Relaxed structures: MgLaCuP2

Biaxial strain was applied to MgLaCuP2 in the (11-20) plane. Positive strain is tensile. The atoms and the rest of the lattice relaxed, so that the only stress is the imposed one.

MgLaCuP2 (P3m1), relaxed in r2SCAN+SOC (our DFT code):
{"group": "P3m1", "cell": {"a": 4.147, "c": 6.924}, "sites": [["Cu", "1c", "2/3", "1/3", 0.6584], ["La", "1a", 0, 0, 0.9995], ["Mg", "1b", "1/3", "2/3", 0.4022], ["P", "1b", "1/3", "2/3", 0.7592], ["P", "1c", "2/3", "1/3", 0.2784]]}

MgLaCuP2 (P3m1), relaxed in OFR2 (VASP):
{"group": "P3m1", "cell": {"a": 4.118, "c": 6.856}, "sites": [["Cu", "1c", "2/3", "1/3", 0.659], ["La", "1a", 0, 0, 0.9999], ["Mg", "1b", "1/3", "2/3", 0.4017], ["P", "1b", "1/3", "2/3", 0.7604], ["P", "1c", "2/3", "1/3", 0.2766]]}

MgLaCuP2 (P3m1), relaxed in r2SCANh+SOC (our DFT code):
{"group": "P3m1", "cell": {"a": 4.152, "c": 6.915}, "sites": [["Cu", "1c", "2/3", "1/3", 0.658], ["La", "1a", 0, 0, 0.9993], ["Mg", "1b", "1/3", "2/3", 0.4024], ["P", "1b", "1/3", "2/3", 0.7602], ["P", "1c", "2/3", "1/3", 0.2777]]}

MgLaCuP2 (P3m1), relaxed in PBEsol+D3(BJ) (SIESTA):
{"group": "P3m1", "cell": {"a": 4.077, "c": 6.754}, "sites": [["Cu", "1c", "2/3", "1/3", 0.6584], ["La", "1a", 0, 0, 0.0005], ["Mg", "1b", "1/3", "2/3", 0.4009], ["P", "1b", "1/3", "2/3", 0.7626], ["P", "1c", "2/3", "1/3", 0.2753]]}

MgLaCuP2 (P3m1), -0.8% biaxial strain in the (11-20) plane, relaxed in r2SCAN (our DFT code):
{"group": "Cm", "cell": {"a": 7.126, "b": 4.169, "c": 6.868, "beta": 90.0}, "sites": [["Cu", "2a", 0.1669, 0.5, 0.6567], ["La", "2a", 0.4999, 0.5, 0.9997], ["Mg", "2a", 0.3319, 0, 0.4018], ["P", "2a", 0.1668, 0.5, 0.2792], ["P", "2a", 0.3345, 0, 0.7601]]}

MgLaCuP2 (P3m1), -0.8% biaxial strain in the (11-20) plane, relaxed in PBEsol (our DFT code):
{"group": "Cm", "cell": {"a": 7.059, "b": 4.131, "c": 6.777, "beta": 90.0}, "sites": [["Cu", "2a", 0.1673, 0.5, 0.6588], ["La", "2a", 0.4999, 0.5, 0], ["Mg", "2a", 0.3316, 0, 0.4002], ["P", "2a", 0.1665, 0.5, 0.2767], ["P", "2a", 0.3347, 0, 0.7619]]}

MgLaCuP2 (P3m1), -0.8% biaxial strain in the (11-20) plane, relaxed in LDA (VASP):
{"group": "Cm", "cell": {"a": 7.01, "b": 4.103, "c": 6.724, "beta": 90.0}, "sites": [["Cu", "2a", 0.1674, 0.5, 0.6581], ["La", "2a", 0.4999, 0.5, 0.0001], ["Mg", "2a", 0.3315, 0, 0.4002], ["P", "2a", 0.1665, 0.5, 0.2778], ["P", "2a", 0.3348, 0, 0.7615]]}

MgLaCuP2 (P3m1), -0.8% biaxial strain in the (11-20) plane, relaxed in r2SCAN+SOC (our DFT code):
{"group": "Cm", "cell": {"a": 7.126, "b": 4.169, "c": 6.869, "beta": 90.0}, "sites": [["Cu", "2a", 0.1669, 0.5, 0.6568], ["La", "2a", 0.4999, 0.5, 0.9997], ["Mg", "2a", 0.332, 0, 0.4018], ["P", "2a", 0.1668, 0.5, 0.2793], ["P", "2a", 0.3346, 0, 0.76]]}

MgLaCuP2 (P3m1), -0.8% biaxial strain in the (11-20) plane, relaxed in OFR2 (VASP):
{"group": "Cm", "cell": {"a": 7.077, "b": 4.139, "c": 6.805, "beta": 90.0}, "sites": [["Cu", "2a", 0.167, 0.5, 0.6581], ["La", "2a", 0.4998, 0.5, 0.0001], ["Mg", "2a", 0.332, 0, 0.4012], ["P", "2a", 0.1667, 0.5, 0.2772], ["P", "2a", 0.3344, 0, 0.7611]]}

MgLaCuP2 (P3m1), -0.8% biaxial strain in the (11-20) plane, relaxed in HSE06 (our DFT code):
{"group": "Cm", "cell": {"a": 7.152, "b": 4.183, "c": 6.844, "beta": 90.0}, "sites": [["Cu", "2a", 0.1671, 0.5, 0.6573], ["La", "2a", 0.4998, 0.5, 0.9996], ["Mg", "2a", 0.332, 0, 0.4015], ["P", "2a", 0.1667, 0.5, 0.276], ["P", "2a", 0.3344, 0, 0.7631]]}

MgLaCuP2 (P3m1), -0.8% biaxial strain in the (11-20) plane, relaxed in r2SCANh+SOC (our DFT code):
{"group": "Cm", "cell": {"a": 7.134, "b": 4.173, "c": 6.86, "beta": 90.0}, "sites": [["Cu", "2a", 0.1669, 0.5, 0.6565], ["La", "2a", 0.4999, 0.5, 0.9995], ["Mg", "2a", 0.332, 0, 0.4021], ["P", "2a", 0.1667, 0.5, 0.2785], ["P", "2a", 0.3345, 0, 0.761]]}

MgLaCuP2 (P3m1), -0.8% biaxial strain in the (11-20) plane, relaxed in PBEsol+D3(BJ) (SIESTA):
{"group": "Cm", "cell": {"a": 7.005, "b": 4.1, "c": 6.698, "beta": 90.0}, "sites": [["Cu", "2a", 0.1678, 0.5, 0.6576], ["La", "2a", 0.4998, 0.5, 0.0006], ["Mg", "2a", 0.3313, 0, 0.4003], ["P", "2a", 0.1663, 0.5, 0.2757], ["P", "2a", 0.3347, 0, 0.7633]]}

MgLaCuP2 (P3m1), -1.6% biaxial strain in the (11-20) plane, relaxed in r2SCAN (our DFT code):
{"group": "Cm", "cell": {"a": 7.068, "b": 4.192, "c": 6.812, "beta": 90.0}, "sites": [["Cu", "2a", 0.1673, 0.5, 0.6554], ["La", "2a", 0.4997, 0.5, 0], ["Mg", "2a", 0.3304, 0, 0.4014], ["P", "2a", 0.1667, 0.5, 0.2799], ["P", "2a", 0.3359, 0, 0.7609]]}

MgLaCuP2 (P3m1), -1.6% biaxial strain in the (11-20) plane, relaxed in PBEsol (our DFT code):
{"group": "Cm", "cell": {"a": 7.003, "b": 4.155, "c": 6.723, "beta": 90.0}, "sites": [["Cu", "2a", 0.1682, 0.5, 0.6577], ["La", "2a", 0.4998, 0.5, 0.0002], ["Mg", "2a", 0.3296, 0, 0.3997], ["P", "2a", 0.1663, 0.5, 0.2773], ["P", "2a", 0.3362, 0, 0.7627]]}

MgLaCuP2 (P3m1), -1.6% biaxial strain in the (11-20) plane, relaxed in LDA (VASP):
{"group": "Cm", "cell": {"a": 6.954, "b": 4.127, "c": 6.67, "beta": 90.0}, "sites": [["Cu", "2a", 0.1684, 0.5, 0.6572], ["La", "2a", 0.4997, 0.5, 0.0003], ["Mg", "2a", 0.3294, 0, 0.3995], ["P", "2a", 0.1662, 0.5, 0.2783], ["P", "2a", 0.3363, 0, 0.7623]]}

MgLaCuP2 (P3m1), -1.6% biaxial strain in the (11-20) plane, relaxed in r2SCAN+SOC (our DFT code):
{"group": "Cm", "cell": {"a": 7.069, "b": 4.192, "c": 6.813, "beta": 90.0}, "sites": [["Cu", "2a", 0.1673, 0.5, 0.6555], ["La", "2a", 0.4997, 0.5, 0.9999], ["Mg", "2a", 0.3304, 0, 0.4014], ["P", "2a", 0.1667, 0.5, 0.28], ["P", "2a", 0.3359, 0, 0.7608]]}

MgLaCuP2 (P3m1), -1.6% biaxial strain in the (11-20) plane, relaxed in OFR2 (VASP):
{"group": "Cm", "cell": {"a": 7.02, "b": 4.161, "c": 6.75, "beta": 90.0}, "sites": [["Cu", "2a", 0.1677, 0.5, 0.6569], ["La", "2a", 0.4997, 0.5, 0.0003], ["Mg", "2a", 0.3303, 0, 0.4007], ["P", "2a", 0.1666, 0.5, 0.2778], ["P", "2a", 0.3358, 0, 0.7619]]}

MgLaCuP2 (P3m1), -1.6% biaxial strain in the (11-20) plane, relaxed in HSE06 (our DFT code):
{"group": "Cm", "cell": {"a": 7.095, "b": 4.204, "c": 6.788, "beta": 90.0}, "sites": [["Cu", "2a", 0.1677, 0.5, 0.6563], ["La", "2a", 0.4996, 0.5, 0.9998], ["Mg", "2a", 0.3305, 0, 0.4011], ["P", "2a", 0.1666, 0.5, 0.2766], ["P", "2a", 0.3356, 0, 0.7639]]}

MgLaCuP2 (P3m1), -1.6% biaxial strain in the (11-20) plane, relaxed in r2SCANh+SOC (our DFT code):
{"group": "Cm", "cell": {"a": 7.076, "b": 4.195, "c": 6.805, "beta": 90.0}, "sites": [["Cu", "2a", 0.1673, 0.5, 0.6553], ["La", "2a", 0.4997, 0.5, 0.9997], ["Mg", "2a", 0.3305, 0, 0.4017], ["P", "2a", 0.1667, 0.5, 0.2792], ["P", "2a", 0.3358, 0, 0.7618]]}

MgLaCuP2 (P3m1), -1.6% biaxial strain in the (11-20) plane, relaxed in PBEsol+D3(BJ) (SIESTA):
{"group": "Cm", "cell": {"a": 6.948, "b": 4.123, "c": 6.644, "beta": 90.0}, "sites": [["Cu", "2a", 0.1692, 0.5, 0.6571], ["La", "2a", 0.4997, 0.5, 0.0008], ["Mg", "2a", 0.3289, 0, 0.3996], ["P", "2a", 0.1658, 0.5, 0.276], ["P", "2a", 0.3364, 0, 0.7641]]}

MgLaCuP2 (P3m1), -2.4% biaxial strain in the (11-20) plane, relaxed in r2SCAN (our DFT code):
{"group": "Cm", "cell": {"a": 7.011, "b": 4.216, "c": 6.757, "beta": 90.0}, "sites": [["Cu", "2a", 0.168, 0.5, 0.6544], ["La", "2a", 0.4995, 0.5, 0.0001], ["Mg", "2a", 0.3285, 0, 0.4009], ["P", "2a", 0.1666, 0.5, 0.2805], ["P", "2a", 0.3373, 0, 0.7617]]}

MgLaCuP2 (P3m1), -2.4% biaxial strain in the (11-20) plane, relaxed in PBEsol (our DFT code):
{"group": "Cm", "cell": {"a": 6.946, "b": 4.179, "c": 6.668, "beta": 90.0}, "sites": [["Cu", "2a", 0.1693, 0.5, 0.6568], ["La", "2a", 0.4996, 0.5, 0.0004], ["Mg", "2a", 0.3274, 0, 0.3991], ["P", "2a", 0.1659, 0.5, 0.2778], ["P", "2a", 0.3377, 0, 0.7635]]}

MgLaCuP2 (P3m1), -2.4% biaxial strain in the (11-20) plane, relaxed in LDA (VASP):
{"group": "Cm", "cell": {"a": 6.897, "b": 4.152, "c": 6.616, "beta": 90.0}, "sites": [["Cu", "2a", 0.1696, 0.5, 0.6564], ["La", "2a", 0.4996, 0.5, 0.0005], ["Mg", "2a", 0.3271, 0, 0.3989], ["P", "2a", 0.1658, 0.5, 0.2787], ["P", "2a", 0.338, 0, 0.7631]]}

MgLaCuP2 (P3m1), -2.4% biaxial strain in the (11-20) plane, relaxed in r2SCAN+SOC (our DFT code):
{"group": "Cm", "cell": {"a": 7.011, "b": 4.216, "c": 6.758, "beta": 90.0}, "sites": [["Cu", "2a", 0.1679, 0.5, 0.6545], ["La", "2a", 0.4996, 0.5, 0.0001], ["Mg", "2a", 0.3286, 0, 0.4009], ["P", "2a", 0.1666, 0.5, 0.2805], ["P", "2a", 0.3373, 0, 0.7617]]}

MgLaCuP2 (P3m1), -2.4% biaxial strain in the (11-20) plane, relaxed in OFR2 (VASP):
{"group": "Cm", "cell": {"a": 6.963, "b": 4.185, "c": 6.695, "beta": 90.0}, "sites": [["Cu", "2a", 0.1687, 0.5, 0.6554], ["La", "2a", 0.4994, 0.5, 0.0006], ["Mg", "2a", 0.3284, 0, 0.4003], ["P", "2a", 0.1664, 0.5, 0.2785], ["P", "2a", 0.3372, 0, 0.7628]]}

MgLaCuP2 (P3m1), -2.4% biaxial strain in the (11-20) plane, relaxed in HSE06 (our DFT code):
{"group": "Cm", "cell": {"a": 7.037, "b": 4.227, "c": 6.733, "beta": 90.0}, "sites": [["Cu", "2a", 0.1685, 0.5, 0.6554], ["La", "2a", 0.4994, 0.5, 0], ["Mg", "2a", 0.3288, 0, 0.4005], ["P", "2a", 0.1664, 0.5, 0.2771], ["P", "2a", 0.3369, 0, 0.7646]]}

MgLaCuP2 (P3m1), -2.4% biaxial strain in the (11-20) plane, relaxed in r2SCANh+SOC (our DFT code):
{"group": "Cm", "cell": {"a": 7.019, "b": 4.218, "c": 6.75, "beta": 90.0}, "sites": [["Cu", "2a", 0.168, 0.5, 0.6543], ["La", "2a", 0.4995, 0.5, 0.9999], ["Mg", "2a", 0.3288, 0, 0.4012], ["P", "2a", 0.1666, 0.5, 0.2797], ["P", "2a", 0.3372, 0, 0.7626]]}

MgLaCuP2 (P3m1), -2.4% biaxial strain in the (11-20) plane, relaxed in PBEsol+D3(BJ) (SIESTA):
{"group": "Cm", "cell": {"a": 6.892, "b": 4.149, "c": 6.59, "beta": 90.0}, "sites": [["Cu", "2a", 0.1708, 0.5, 0.6567], ["La", "2a", 0.4997, 0.5, 0.0009], ["Mg", "2a", 0.3262, 0, 0.3988], ["P", "2a", 0.1652, 0.5, 0.2763], ["P", "2a", 0.3381, 0, 0.7648]]}

MgLaCuP2 (P3m1), -2.4% biaxial strain in the (11-20) plane, other dimensions held, relaxed in r2SCAN (our DFT code):
{"group": "Cm", "cell": {"a": 7.011, "b": 4.147, "c": 6.757, "beta": 90.0}, "sites": [["Cu", "2a", 0.1679, 0.5, 0.6549], ["La", "2a", 0.4997, 0.5, 0.0005], ["Mg", "2a", 0.3303, 0, 0.4012], ["P", "2a", 0.1665, 0.5, 0.2801], ["P", "2a", 0.3357, 0, 0.7608]]}

MgLaCuP2 (P3m1), -2.4% biaxial strain in the (11-20) plane, other dimensions held, relaxed in PBEsol (our DFT code):
{"group": "Cm", "cell": {"a": 6.946, "b": 4.109, "c": 6.668, "beta": 90.0}, "sites": [["Cu", "2a", 0.1685, 0.5, 0.657], ["La", "2a", 0.4998, 0.5, 0.0009], ["Mg", "2a", 0.3296, 0, 0.3996], ["P", "2a", 0.1661, 0.5, 0.2776], ["P", "2a", 0.3359, 0, 0.7626]]}

MgLaCuP2 (P3m1), -2.4% biaxial strain in the (11-20) plane, other dimensions held, relaxed in LDA (VASP):
{"group": "Cm", "cell": {"a": 6.897, "b": 4.08, "c": 6.616, "beta": 90.0}, "sites": [["Cu", "2a", 0.1687, 0.5, 0.6565], ["La", "2a", 0.4998, 0.5, 0.0009], ["Mg", "2a", 0.3295, 0, 0.3995], ["P", "2a", 0.1659, 0.5, 0.2785], ["P", "2a", 0.3361, 0, 0.7622]]}

MgLaCuP2 (P3m1), -2.4% biaxial strain in the (11-20) plane, other dimensions held, relaxed in r2SCAN+SOC (our DFT code):
{"group": "Cm", "cell": {"a": 7.011, "b": 4.147, "c": 6.758, "beta": 90.0}, "sites": [["Cu", "2a", 0.1678, 0.5, 0.655], ["La", "2a", 0.4998, 0.5, 0.0005], ["Mg", "2a", 0.3302, 0, 0.4012], ["P", "2a", 0.1665, 0.5, 0.2802], ["P", "2a", 0.3357, 0, 0.7607]]}

MgLaCuP2 (P3m1), -2.4% biaxial strain in the (11-20) plane, other dimensions held, relaxed in OFR2 (VASP):
{"group": "Cm", "cell": {"a": 6.963, "b": 4.119, "c": 6.695, "beta": 90.0}, "sites": [["Cu", "2a", 0.168, 0.5, 0.6559], ["La", "2a", 0.4998, 0.5, 0.001], ["Mg", "2a", 0.3302, 0, 0.4006], ["P", "2a", 0.1664, 0.5, 0.2782], ["P", "2a", 0.3357, 0, 0.7619]]}

MgLaCuP2 (P3m1), -2.4% biaxial strain in the (11-20) plane, other dimensions held, relaxed in HSE06 (our DFT code):
{"group": "Cm", "cell": {"a": 7.037, "b": 4.163, "c": 6.733, "beta": 90.0}, "sites": [["Cu", "2a", 0.1681, 0.5, 0.6558], ["La", "2a", 0.4997, 0.5, 0.0003], ["Mg", "2a", 0.3303, 0, 0.4008], ["P", "2a", 0.1663, 0.5, 0.2769], ["P", "2a", 0.3355, 0, 0.7637]]}

MgLaCuP2 (P3m1), -2.4% biaxial strain in the (11-20) plane, other dimensions held, relaxed in r2SCANh+SOC (our DFT code):
{"group": "Cm", "cell": {"a": 7.019, "b": 4.152, "c": 6.75, "beta": 90.0}, "sites": [["Cu", "2a", 0.1678, 0.5, 0.6548], ["La", "2a", 0.4997, 0.5, 0.0003], ["Mg", "2a", 0.3303, 0, 0.4015], ["P", "2a", 0.1665, 0.5, 0.2795], ["P", "2a", 0.3356, 0, 0.7616]]}

MgLaCuP2 (P3m1), -2.4% biaxial strain in the (11-20) plane, other dimensions held, relaxed in PBEsol+D3(BJ) (SIESTA):
{"group": "Cm", "cell": {"a": 6.892, "b": 4.077, "c": 6.59, "beta": 90.0}, "sites": [["Cu", "2a", 0.1692, 0.5, 0.6568], ["La", "2a", 0.4998, 0.5, 0.0014], ["Mg", "2a", 0.3292, 0, 0.3994], ["P", "2a", 0.1658, 0.5, 0.2762], ["P", "2a", 0.336, 0, 0.7639]]}
